Relaxed structures: amorphous SiO2/HfO2 with an oxide layer of 75% Ac and 25% Ta

Each slab has the added oxide between SiO2 below and HfO2 above. Learned potentials melted, quenched and relaxed it. DFT then relaxed only its middle, for up to 12 steps.

A slab (Ac6Hf24O110Si24Ta2), relaxed in r2SCAN:
166
Lattice="10.5 0 0 0 10.5 0 0 0 30" pbc="T T F"
O 2.17 0.05 5.307
O 4.675 0.869 5.332
O 9.89 1.242 5.266
O 7.197 1.579 5.509
O 4.207 8.718 5.669
O 5.341 3.475 5.787
Si 3.661 10.243 5.937
Si 0.76 0.581 5.96
O 4.379 6.017 6.046
Si 5.706 1.906 6.052
O 2.787 3.875 6.149
Si 8.631 1.666 6.26
Si 4.265 4.461 6.501
Si 4.683 7.5 6.659
O 0.191 9.733 6.666
O 8.65 3.185 6.849
O 0.354 4.46 6.817
O 1.183 1.843 6.885
O 6.298 7.531 6.921
Si 1.56 3.396 7.096
O 8.454 5.859 7.224
O 8.646 0.603 7.502
Si 9.352 4.511 7.453
O 3.704 10.429 7.562
O 5.608 1.663 7.669
Si 7.62 7.162 7.808
O 8.622 8.437 7.805
Si 9.533 9.768 7.809
O 3.813 7.754 8.015
O 4.452 4.374 8.126
Si 4.726 0.668 8.592
O 2.054 3.38 8.642
O 9.582 4.357 9.049
O 6.936 6.838 9.236
O 10.347 9.5 9.239
O 0.413 6.777 9.434
O 5.793 10.306 9.439
O 3.703 1.407 9.597
Si 3.637 7.668 9.617
Si 4.388 4.654 9.715
Si 2.593 2.542 9.919
O 2.265 8.473 9.861
O 3.764 6.111 10.024
Si 0.673 8.308 10.03
Si 10.023 5.579 10.082
O 5.903 4.311 10.182
O 4.677 8.373 10.636
O 3.436 3.71 10.662
O 1.388 1.896 10.762
O 8.878 6.49 10.795
Si 7.384 7.058 10.784
Si 5.819 9.494 10.857
O 7.248 8.66 11.046
O 0.158 4.734 11.301
Si 6.57 4.483 11.642
O 0.407 8.343 11.629
O 8.093 3.919 11.683
O 6.56 6.125 11.835
O 5.681 10.407 12.15
Si 0.983 1.675 12.334
Si 9.573 4.073 12.35
O 0.328 0.205 12.575
O 10.2 2.624 12.679
O 5.626 3.75 12.72
Si 0.607 9.143 13.051
O 2.313 1.902 13.199
Ac 8 10.348 13.533
O 9.489 5.104 13.577
O 2.103 9.037 13.712
O 6.861 8.158 13.942
Ac 4.071 0.291 14.046
O 7.258 2.146 14.089
O 9.945 8.806 14.096
Si 6.2 3.313 14.255
Ac 2.897 4.196 14.303
O 3.887 6.528 14.406
O 6.448 4.824 14.832
O 1.068 6.354 14.796
Hf 5.88 6.79 14.814
O 4.822 2.651 14.911
Si 10.375 5.233 14.942
O 0.604 3.802 15.179
Hf 2.507 7.714 15.347
O 4.277 8.836 15.731
O 7.971 10.121 15.861
O 2.996 1 16.049
O 9.415 5.458 16.208
O 3.513 4.238 16.57
O 6.333 7.384 16.635
Ac 9.107 8.094 16.557
O 1.266 9.029 16.699
O 5.848 1.209 17.145
O 8.42 2.472 17.099
Hf 4.378 2.44 17.154
Hf 10.093 3.547 17.162
O 2.948 7.022 17.205
O 0.557 1.685 17.298
Ta 1.865 0.426 17.488
Hf 7.729 0.714 17.501
Ta 4.876 8.391 17.614
O 1.262 4.802 17.713
O 3.35 9.352 18.296
O 9.142 9.866 18.289
Hf 3.434 5.156 18.402
O 3.094 1.542 18.487
O 5.007 3.757 18.578
O 6.07 9.499 18.556
Hf 1.671 8.109 18.671
O 4.86 6.858 18.822
O 10.294 7.192 18.803
O 9.627 3.928 19.037
O 1.155 10.151 19.24
Hf 0.767 5.003 19.618
O 2.263 6.53 19.657
O 7.796 0.985 19.779
O 7.558 6.115 19.833
O 2.454 3.969 19.859
Hf 9.705 0.013 20.179
Ac 7.081 3.607 20.209
Hf 6.267 10.296 20.547
Hf 5.917 7.03 20.56
Hf 9.095 7.207 20.551
O 7.559 8.63 20.74
Ac 2.592 1.779 20.838
O 5.272 1.528 20.985
O 0.061 1.595 20.976
O 5.363 5.247 21.1
O 10.095 5.548 21.128
O 4.999 8.813 21.064
O 10.281 8.802 21.053
O 3.654 0.013 22.703
O 8.904 0.01 22.696
O 3.663 3.506 22.702
O 8.914 3.499 22.698
O 3.656 7.015 22.706
O 8.908 7.009 22.698
O 0.932 0.01 22.897
O 6.182 0.008 22.898
O 0.941 3.507 22.89
O 6.19 3.508 22.89
O 0.934 7.009 22.897
O 6.183 7.01 22.899
Hf 5.069 1.76 23.185
Hf 10.319 1.759 23.182
Hf 5.074 5.257 23.186
Hf 10.325 5.255 23.181
Hf 5.067 8.761 23.191
Hf 10.319 8.76 23.183
Hf 2.402 0.01 24.287
Hf 7.655 0.008 24.283
Hf 2.406 3.507 24.284
Hf 7.658 3.504 24.281
Hf 2.405 7.009 24.288
Hf 7.657 7.007 24.283
O 8.952 5.254 24.649
O 1.255 1.763 24.712
O 3.698 1.76 24.659
O 6.507 1.761 24.711
O 8.948 1.754 24.656
O 1.261 5.257 24.71
O 3.701 5.258 24.655
O 6.513 5.255 24.711
O 1.255 8.76 24.71
O 3.696 8.765 24.663
O 6.508 8.758 24.713
O 8.948 8.759 24.653

A slab (Ac6Hf24O110Si24Ta2), relaxed in r2SCAN:
166
Lattice="10.5 0 0 0 10.5 0 0 0 30" pbc="T T F"
O 2.688 8.373 5.227
O 8.114 7.74 5.324
O 5.634 8.903 5.267
O 0.233 7.231 5.548
O 8.917 5.226 5.559
O 9.83 2.774 5.772
O 2.514 5.866 5.897
Si 4.132 8.754 5.929
O 1.936 1.716 6.047
O 7.098 3.295 5.976
Si 9.237 6.753 5.987
Si 1.753 7.309 6.074
Si 7.04 8.724 6.071
O 4.581 2.198 6.237
O 4.945 4.82 6.218
Si 8.638 3.799 6.272
O 7.721 10.191 6.29
O 3.812 10.216 6.537
O 10.269 0.332 6.643
Si 0.407 1.832 6.599
Si 5.612 3.394 6.641
Si 3.354 1.25 6.748
Si 3.883 5.871 6.792
O 4.424 7.41 6.817
Si 8.854 0.055 7.403
O 9.16 6.843 7.61
O 6.888 8.104 7.593
O 1.863 7.658 7.694
O 8.757 3.938 7.899
O 0.353 2.418 8.137
O 5.71 3.415 8.245
O 3.043 1.366 8.317
O 8.46 1.379 8.253
O 3.432 5.638 8.347
O 9.001 9.326 8.447
Si 8.254 7.881 8.464
Si 9.342 2.672 8.731
Si 2.546 6.866 8.972
O 1.06 6.449 9.688
Si 6.096 3.597 9.82
Si 2.87 1.071 9.879
O 8.689 7.477 9.972
O 7.29 4.691 10.102
O 3.416 7.554 10.108
O 2.698 9.992 10.101
O 9.411 2.699 10.316
O 6.586 2.208 10.425
O 4.754 4.349 10.426
O 5.304 9.364 10.409
O 1.626 1.883 10.527
Si 10.205 6.878 10.562
O 4.147 1.551 10.778
Si 3.81 8.991 10.76
Ac 7.295 10.478 10.887
O 9.606 5.482 11.178
Si 8.034 5.099 11.496
O 2.437 4.112 11.818
O 0.222 7.785 11.758
Si 9.274 2.541 11.942
Si 4.06 4.539 11.857
Si 1.737 2.624 11.963
O 7.161 6.101 12.34
O 8.672 1.168 12.434
Si 4.331 1.858 12.36
O 3.547 8.981 12.379
O 8.281 3.747 12.454
O 0.269 2.795 12.567
O 4.024 5.907 12.64
O 4.844 3.363 12.739
O 2.792 1.793 12.912
O 5.495 0.928 12.966
O 6.745 9.111 13.099
Ac 1.386 6.439 13.327
Ac 5.796 6.912 14.001
Si 3.292 9.118 13.992
Si 6.039 10.235 13.969
O 2.046 10.06 14.336
O 3.059 7.646 14.568
O 4.709 9.617 14.673
O 0.169 4.806 14.761
Ac 7.003 3.138 14.874
O 7.002 0.45 15.023
O 10.394 7.878 15.153
O 7.31 5.483 15.316
Hf 0.659 9.56 15.647
O 4.928 3.253 15.715
Ta 1.119 4.136 16.183
O 2.737 5.017 16.24
O 9.764 0.295 16.3
O 1.36 2.331 16.349
Ac 8.912 6.586 16.694
Hf 7.893 0.082 16.825
O 7.356 8.703 17.152
O 6.978 1.741 17.341
Hf 4.247 4.03 17.313
O 1.405 9.238 17.419
O 0.115 4.78 17.64
O 5.573 5.299 17.826
Ac 1.278 1.445 18.644
O 4.721 2.675 18.774
O 2.495 3.815 18.836
O 7.896 6.796 18.895
O 0.341 7.228 18.948
O 8.13 0.008 18.954
O 2.811 6.932 19.123
O 2.909 10.233 19.101
Ta 1.658 8.598 19.214
O 7.503 3.526 19.262
Hf 7.01 8.616 19.288
Hf 6.471 1.667 19.352
Hf 1.213 5.419 19.358
Hf 6.638 5.412 19.571
O 5.614 10.199 19.579
O 5.602 7.376 20.023
O 0.363 9.72 20.055
O 10.03 1.821 20.165
O 10.397 4.607 20.442
Hf 3.746 3.317 20.604
Hf 9.143 0.043 20.749
Hf 3.967 0.085 20.74
O 4.947 4.957 20.657
Hf 8.885 3.454 20.773
Hf 3.896 6.733 20.79
O 2.53 1.647 21.032
O 5.082 1.801 20.99
O 2.466 5.186 21.13
O 2.805 8.625 21.078
O 7.877 8.924 21.059
O 7.716 1.599 21.154
O 7.684 5.066 21.264
O 3.702 3.419 22.83
O 8.954 3.411 22.833
O 3.709 6.911 22.83
O 8.957 6.914 22.83
O 3.707 10.409 22.833
O 8.957 10.411 22.832
O 1.177 3.412 23.028
O 6.428 3.413 23.027
O 1.183 6.914 23.022
O 6.433 6.914 23.029
O 1.181 10.413 23.028
O 6.431 10.412 23.024
Hf 2.293 1.663 23.317
Hf 7.545 1.663 23.316
Hf 2.296 5.163 23.314
Hf 7.544 5.163 23.316
Hf 2.3 8.664 23.316
Hf 7.549 8.663 23.317
Hf 4.957 3.413 24.414
Hf 10.208 3.411 24.416
Hf 4.962 6.912 24.416
Hf 10.214 6.912 24.412
Hf 4.965 10.411 24.414
Hf 10.212 10.41 24.416
O 0.857 1.661 24.843
O 3.668 1.668 24.785
O 6.107 1.661 24.839
O 8.916 1.663 24.789
O 0.858 5.163 24.837
O 3.665 5.166 24.791
O 6.106 5.161 24.84
O 8.917 5.166 24.787
O 0.864 8.661 24.839
O 3.673 8.662 24.79
O 6.114 8.664 24.842
O 8.923 8.664 24.79

A slab (Ac6Hf24O110Si24Ta2), relaxed in r2SCAN:
166
Lattice="10.5 0 0 0 10.5 0 0 0 30" pbc="T T F"
O 8.064 9.692 5.249
O 6.904 7.275 5.49
O 8.141 2.042 5.691
O 1.685 6.778 5.76
O 9.667 7.594 5.765
O 1.143 9.414 5.754
O 4.306 6.373 5.887
Si 8.178 8.204 5.954
O 1.596 1.596 6.068
O 2.412 4.269 6.128
Si 8.206 0.493 6.244
Si 0.683 7.931 6.288
O 10.346 3.455 6.443
Si 2.838 5.842 6.414
Si 5.647 7.048 6.543
Si 0.858 0.258 6.636
Si 1.409 3.101 6.701
O 9.749 0.4 6.758
Si 8.802 3.103 6.767
O 8.108 4.556 6.942
O 6.993 0.261 7.339
O 5.395 8.51 7.272
O 7.948 8.412 7.575
O 6.148 6.028 7.691
O 0.767 7.976 7.918
O 2.857 6.079 8.008
Si 6.639 9.309 8.007
O 8.52 2.298 8.164
O 1.36 10.481 8.159
O 1.627 2.932 8.288
Si 7.375 5.182 8.259
Si 0.899 9.18 9.009
O 6.852 3.969 9.193
O 8.477 5.943 9.163
Si 3.393 5.647 9.517
Si 7.868 2.783 9.572
O 3.538 4.019 9.607
O 6.498 9.361 9.616
Si 2.266 3.031 9.734
O 10.071 9.683 9.795
O 4.791 6.211 10.123
O 1.95 8.721 10.18
O 2.65 1.553 10.253
O 7.011 1.664 10.339
O 2.111 6.037 10.44
O 8.89 3.614 10.523
Si 8.655 5.248 10.638
O 1.204 3.655 10.812
O 10.057 5.785 11.224
Si 6.838 9.035 11.179
Si 1.063 5.192 11.337
O 7.265 5.56 11.404
Si 9.705 9.834 11.37
Si 5.726 6.198 11.52
O 8.423 8.842 11.463
Si 3.22 1.197 11.731
O 5.994 7.804 11.72
Si 6.278 1.459 11.765
O 4.707 1.811 11.792
Si 2.068 8.978 11.792
O 9.376 0.812 11.973
O 3.231 10.101 11.975
O 6.435 10.345 12.106
O 0.622 9.65 12.194
O 4.993 5.457 12.698
O 2.238 1.921 12.799
O 1.501 5.37 12.884
O 2.335 7.793 12.851
O 6.97 2.14 13.03
Ta 0.298 1.687 13.088
O 10.036 3.266 13.21
Si 1.366 6.784 13.777
O 10.414 7.411 13.754
O 7.787 6.503 14.029
O 8.657 9.459 14.21
Hf 7.453 0.478 14.256
Ac 3.661 4.522 14.469
Ac 7.885 4.114 14.568
O 0.357 1.134 14.8
Ta 8.829 7.682 14.881
O 1.877 6.302 15.212
O 6.07 10.461 15.439
O 8.362 1.736 15.453
O 5.561 3.59 15.578
O 10.218 3.941 15.919
O 4.665 6.12 16.202
O 9.777 6.682 16.277
O 7.557 7.955 16.39
Hf 10.42 2.131 16.662
O 2.662 4.174 16.696
Ac 5.017 8.514 16.698
O 7.382 4.79 16.904
Hf 0.822 5.311 17.044
O 2.761 9.211 17.082
O 1.803 1.204 17.278
Hf 5.37 4.706 17.324
Ac 6.854 1.456 17.474
Hf 8.152 6.487 17.665
Si 1.691 10.116 17.811
O 0.097 9.749 17.944
O 4.811 2.646 18.015
O 9.177 1.771 18.07
O 0.796 3.41 18.246
Hf 2.727 2.874 18.266
O 9.666 5.327 18.406
O 5.986 9.893 18.506
O 6.206 6.263 18.641
O 1.418 6.42 18.746
O 3.876 4.522 19.172
O 6.915 2.933 19.518
O 8.479 7.454 19.473
O 1.897 10.226 19.451
Hf 10.268 9.953 19.991
O 3.243 2.001 20.07
Hf 10.263 6.357 20.084
O 8.345 10.475 20.082
Ac 9.385 3.031 20.177
Hf 5.113 3.071 20.201
Ac 3.197 6.527 20.434
O 3.92 8.98 20.433
Hf 6.498 9.914 20.381
Hf 7.024 6.33 20.567
O 8.61 5.239 20.815
Hf 3.156 0.125 20.945
O 0.346 8.236 20.937
O 5.384 1.036 21.031
O 0.342 1.067 21.031
O 0.716 4.928 21.055
O 5.589 4.902 21.094
O 6.179 8.098 21.106
O 1.934 3.02 22.703
O 7.19 3.017 22.711
O 1.939 6.516 22.703
O 7.19 6.51 22.708
O 1.934 10.014 22.702
O 7.184 10.02 22.71
O 4.66 3.016 22.896
O 9.91 3.02 22.907
O 4.662 6.516 22.904
O 9.911 6.52 22.899
O 4.658 10.019 22.905
O 9.904 10.017 22.894
Hf 0.52 1.266 23.183
Hf 5.775 1.268 23.194
Hf 0.525 4.771 23.188
Hf 5.777 4.766 23.191
Hf 0.524 8.27 23.184
Hf 5.772 8.268 23.191
Hf 3.187 3.016 24.287
Hf 8.438 3.017 24.297
Hf 3.186 6.515 24.29
Hf 8.44 6.517 24.292
Hf 3.184 10.016 24.289
Hf 8.438 10.016 24.291
O 1.887 1.266 24.655
O 4.329 1.271 24.715
O 7.14 1.271 24.67
O 9.582 1.262 24.711
O 1.889 4.772 24.665
O 4.331 4.762 24.71
O 7.141 4.766 24.669
O 9.584 4.772 24.716
O 1.891 8.268 24.66
O 4.332 8.266 24.715
O 7.143 8.266 24.661
O 9.585 8.269 24.712

A slab (Ac6Hf24O110Si24Ta2), relaxed in r2SCAN:
166
Lattice="10.5 0 0 0 10.5 0 0 0 30" pbc="T T F"
O 3.106 8.949 5.249
O 0.48 10.253 5.278
O 5.95 8.423 5.401
O 4.925 0.256 5.73
O 8.492 9.428 5.837
Si 4.584 9.181 5.927
O 8.967 1.576 5.979
Si 1.683 9.349 5.972
O 7.892 6.78 6.075
Si 9.61 0.079 6.157
Si 7.364 8.308 6.245
O 0.907 7.991 6.366
O 6.48 2.259 6.493
O 8.209 4.13 6.669
O 10.202 5.732 6.788
Si 5.309 1.259 6.934
Si 8.014 2.541 6.901
Si 8.597 5.654 7.019
O 3.987 2.076 7.302
O 2.145 10.183 7.284
Si 0.682 6.831 7.444
O 4.511 8.769 7.521
O 10.131 0.107 7.714
O 2.105 6.207 7.816
O 7.072 8.589 7.828
O 5.833 0.377 8.197
Si 1.116 0.447 8.277
O 1.533 2.036 8.262
O 8.243 2.182 8.473
Si 3.064 2.583 8.501
Si 5.747 9.278 8.467
O 3.358 4.165 8.568
O 8.265 6.064 8.569
O 0.012 7.313 8.849
Si 2.675 5.5 9.135
Si 9.181 6.884 9.652
O 1.216 10.257 9.655
O 3.537 1.844 9.888
O 3.71 6.514 9.853
O 5.341 8.723 9.927
Si 8.721 2.058 10.042
O 1.461 5.039 10.142
O 9.193 0.503 10.345
O 9.927 3.168 10.278
O 8.672 8.281 10.315
Si 4.185 7.859 10.684
O 9.565 5.815 10.821
Si 0.102 4.515 10.929
O 2.751 8.666 10.919
O 7.559 2.353 11.144
Si 9.241 9.581 11.143
Si 1.654 9.841 11.098
Si 3.544 1.511 11.493
O 0.273 9.196 11.689
O 4.727 0.409 11.849
O 2.177 0.627 11.868
O 4.561 7.416 12.149
O 3.547 2.774 12.418
O 0.453 4.435 12.483
O 8.368 9.741 12.467
Si 7.437 2.521 12.782
Ac 1.978 6.906 12.903
O 7.29 4.069 13.177
Si 5.305 0.358 13.382
O 6.242 1.678 13.473
O 8.8 1.879 13.459
O 3.41 5.288 13.588
O 7.724 7.365 13.576
Si 7.7 8.956 13.714
Ac 5.588 5.916 13.765
O 6.183 9.538 13.772
Ac 2.227 3.438 14.325
Ac 9.191 5.334 14.336
O 4.081 0.382 14.436
O 0.91 0.833 14.594
O 1.962 8.602 14.666
O 1.023 5.787 14.773
Ta 9.762 1.541 15.072
O 8.563 9.395 15.074
O 10.291 3.253 15.3
Hf 2.527 10.294 15.484
O 4.376 7.148 15.79
O 6.73 5.613 16.095
O 9.316 6.926 16.05
O 8.001 1.881 16.323
Si 8.848 8.396 16.402
O 2.73 1.744 16.528
Ac 1.831 6.968 16.64
O 2.985 4.445 16.786
O 10.244 0.996 16.993
Hf 5.763 7.091 17.062
O 10.134 8.985 17.178
O 2.897 9.341 17.21
O 7.423 8.479 17.286
Si 8.876 1.514 17.615
Ta 2.989 2.983 17.867
Ac 6.797 3.969 17.922
O 4.838 2.655 18.313
O 8.99 2.795 18.612
O 5.328 5.777 18.555
O 8.368 0.421 18.724
O 1.205 2.959 18.684
O 5.148 8.286 18.685
O 8.682 5.45 18.932
O 1.338 5.64 18.854
O 1.676 0.36 19.025
Hf 10.457 9.666 19.01
O 5.151 0.177 19.108
Hf 3.363 9.549 19.201
Hf 6.849 9.413 19.295
Hf 10.347 4.368 19.351
O 1.326 8.312 19.353
O 8.929 8.488 19.699
O 3.227 2.764 20.128
Hf 4.987 1.746 20.339
O 6.787 2.72 20.256
Hf 5.081 6.7 20.37
Hf 1.518 1.731 20.471
Hf 8.497 1.724 20.549
Hf 1.807 6.701 20.495
Hf 8.393 6.709 20.499
O 3.457 7.999 20.514
O 6.7 7.974 20.638
O 10.233 0.342 20.808
O 10.26 2.967 20.836
O 7.01 0.224 20.934
O 3.317 0.334 20.946
O 3.391 5.534 20.938
O 10.338 5.78 20.946
O 6.777 5.525 20.963
O 1.572 1.482 22.58
O 5.073 1.482 22.584
O 8.573 1.483 22.583
O 1.575 6.734 22.589
O 5.074 6.73 22.586
O 8.577 6.734 22.586
O 1.577 4.207 22.779
O 5.076 4.203 22.78
O 8.577 4.207 22.783
O 1.577 9.455 22.782
O 5.077 9.453 22.778
O 8.575 9.455 22.78
Hf 3.327 0.068 23.064
Hf 6.827 0.07 23.067
Hf 10.325 0.07 23.064
Hf 3.327 5.32 23.069
Hf 6.826 5.319 23.068
Hf 10.326 5.322 23.071
Hf 1.576 2.732 24.166
Hf 5.075 2.731 24.169
Hf 8.576 2.731 24.169
Hf 1.575 7.984 24.174
Hf 5.075 7.982 24.17
Hf 8.575 7.983 24.171
O 3.325 1.436 24.534
O 6.827 1.436 24.541
O 10.325 1.437 24.536
O 3.327 6.687 24.542
O 6.826 6.687 24.539
O 10.325 6.688 24.545
O 3.326 3.878 24.594
O 6.824 3.877 24.595
O 10.329 3.877 24.593
O 3.327 9.129 24.594
O 6.824 9.128 24.594
O 10.325 9.13 24.593

A slab (Ac6Hf24O110Si24Ta2), relaxed in r2SCAN:
166
Lattice="10.5 0 0 0 10.5 0 0 0 30" pbc="T T F"
O 5.563 3.87 5.279
O 8.309 4.967 5.293
O 2.836 3.386 5.513
O 0.028 6.51 5.552
O 0.514 9.245 5.668
O 0.252 3.848 5.776
O 1.137 1.319 5.971
Si 7.028 4.199 5.981
Si 9.777 5.136 6.015
O 6.629 0.207 6.173
O 9.182 0.542 6.192
O 7.637 2.713 6.189
Si 1.472 2.885 6.25
Si 4.324 3.213 6.155
O 4.456 1.588 6.284
O 4.326 9.26 6.332
Si 0.607 7.782 6.383
Si 0.201 0.11 6.504
Si 5.103 0.162 6.725
Si 7.81 1.194 6.689
O 2.194 7.564 6.701
O 6.644 5.121 7.276
Si 3.623 8.075 7.271
O 4.559 6.758 7.485
O 4.365 4.037 7.578
O 9.522 5.233 7.602
O 10.154 7.907 7.706
O 1.792 2.909 7.841
Si 5.218 5.362 8.044
O 0.399 10.289 8.125
O 5.194 0.178 8.333
O 7.838 1.337 8.291
O 3.38 8.829 8.697
Si 10.381 8.952 8.938
O 6.316 8.307 9.029
O 10.104 2.141 9.108
Si 0.882 3.128 9.203
Si 9.167 5.045 9.156
Si 4.959 9.341 9.201
Si 8.512 2.161 9.523
O 8.185 3.792 9.486
O 0.216 4.599 9.623
O 5.38 5.311 9.621
O 8.391 6.432 9.709
O 8.899 8.992 9.685
Si 7.679 7.91 9.904
O 0.948 8.663 10.129
O 1.85 2.56 10.399
O 5.029 9.645 10.778
O 8.098 1.453 10.892
Si 4.957 5.495 11.165
O 4.635 7.089 11.285
O 0.506 0.426 11.38
O 7.095 8.194 11.476
Si 1.181 9.434 11.535
Si 1.109 1.939 11.696
O 3.765 4.621 11.714
Si 5.453 8.384 11.727
O 10.275 2.856 11.858
O 2.721 9.648 11.987
O 6.291 5.243 12.066
Ac 8.671 0.136 12.741
O 0.295 8.75 12.702
O 1.956 1.847 13.045
O 8.548 4.516 13.125
O 4.917 8.799 13.205
Si 9.795 3.48 13.267
Si 6.986 4.826 13.448
Si 3.597 9.808 13.36
O 4.397 0.696 13.727
Ac 3.657 3.413 13.662
O 0.552 4.184 13.969
O 9.256 2.214 14.12
O 6.221 3.602 14.2
O 6.992 6.137 14.454
O 2.492 9.371 14.513
O 1.078 6.779 14.602
Ta 0.719 8.56 14.672
O 10.206 10.299 14.738
O 8.858 8.099 14.842
O 7.423 0.092 15.041
Hf 5.55 0.586 15.453
Si 8.033 6.857 15.479
O 2.505 3.88 15.819
Hf 0.559 5.157 15.777
Ac 1.075 1.574 15.986
O 9.058 5.732 16.038
O 5.037 9.324 16.098
Ac 8.141 3.089 16.186
O 3.7 1.159 16.306
Hf 8.901 9.789 16.348
O 4.39 5.951 16.396
O 10.406 3.506 16.605
O 0.265 8.688 16.564
O 7.099 7.485 16.752
O 9.35 1.025 16.932
O 6.24 1.683 17.108
Ta 4.927 7.529 17.123
O 1.615 5.92 17.321
Hf 3.11 4.631 17.53
O 3.271 8.239 17.602
Hf 3.754 10.313 17.72
O 1.872 0.027 18.143
O 8.625 9.181 18.444
O 5.545 9.172 18.548
O 7.988 3.46 18.633
O 4.88 3.944 18.619
O 1.966 3.428 18.733
O 5.452 6.66 18.809
Ac 1.102 7.927 18.844
Hf 6.27 2.428 19.026
Hf 7.206 7.823 19.009
O 4.383 1.049 19.272
O 3.049 5.913 19.61
O 10.468 5.772 19.671
O 9.996 1.159 19.853
O 7.864 6.276 19.883
O 6.931 0.902 20.143
Hf 8.749 4.567 20.161
Hf 1.533 4.674 20.249
Ac 1.759 1.19 20.276
Hf 4.85 5.079 20.263
Hf 8.821 10.297 20.279
Hf 5.248 10.061 20.369
O 6.644 3.831 20.734
O 3.449 9.257 20.699
O 6.931 8.831 20.761
O 10.305 9.007 20.77
O 10.43 3.536 20.879
O 3.429 3.718 20.904
O 1.633 4.981 22.447
O 5.132 4.98 22.447
O 1.624 10.231 22.433
O 5.129 10.228 22.433
O 8.628 10.232 22.434
O 8.635 4.985 22.453
O 1.628 2.454 22.638
O 5.131 2.453 22.635
O 8.631 2.457 22.642
O 1.633 7.701 22.63
O 5.131 7.699 22.631
O 8.632 7.704 22.639
Hf 3.381 3.569 22.927
Hf 6.881 3.571 22.932
Hf 10.381 3.572 22.934
Hf 3.382 8.817 22.913
Hf 6.88 8.817 22.917
Hf 10.383 8.819 22.915
Hf 1.628 0.979 24.021
Hf 5.129 0.979 24.02
Hf 8.628 0.979 24.023
Hf 1.634 6.234 24.029
Hf 5.132 6.233 24.029
Hf 8.634 6.236 24.035
O 3.384 4.938 24.402
O 6.882 4.938 24.407
O 10.389 4.938 24.41
O 3.382 7.383 24.449
O 10.386 7.382 24.449
O 3.379 10.186 24.385
O 6.878 10.184 24.39
O 10.376 10.184 24.39
O 3.379 2.127 24.451
O 6.878 2.126 24.454
O 10.379 2.126 24.456
O 6.88 7.381 24.451
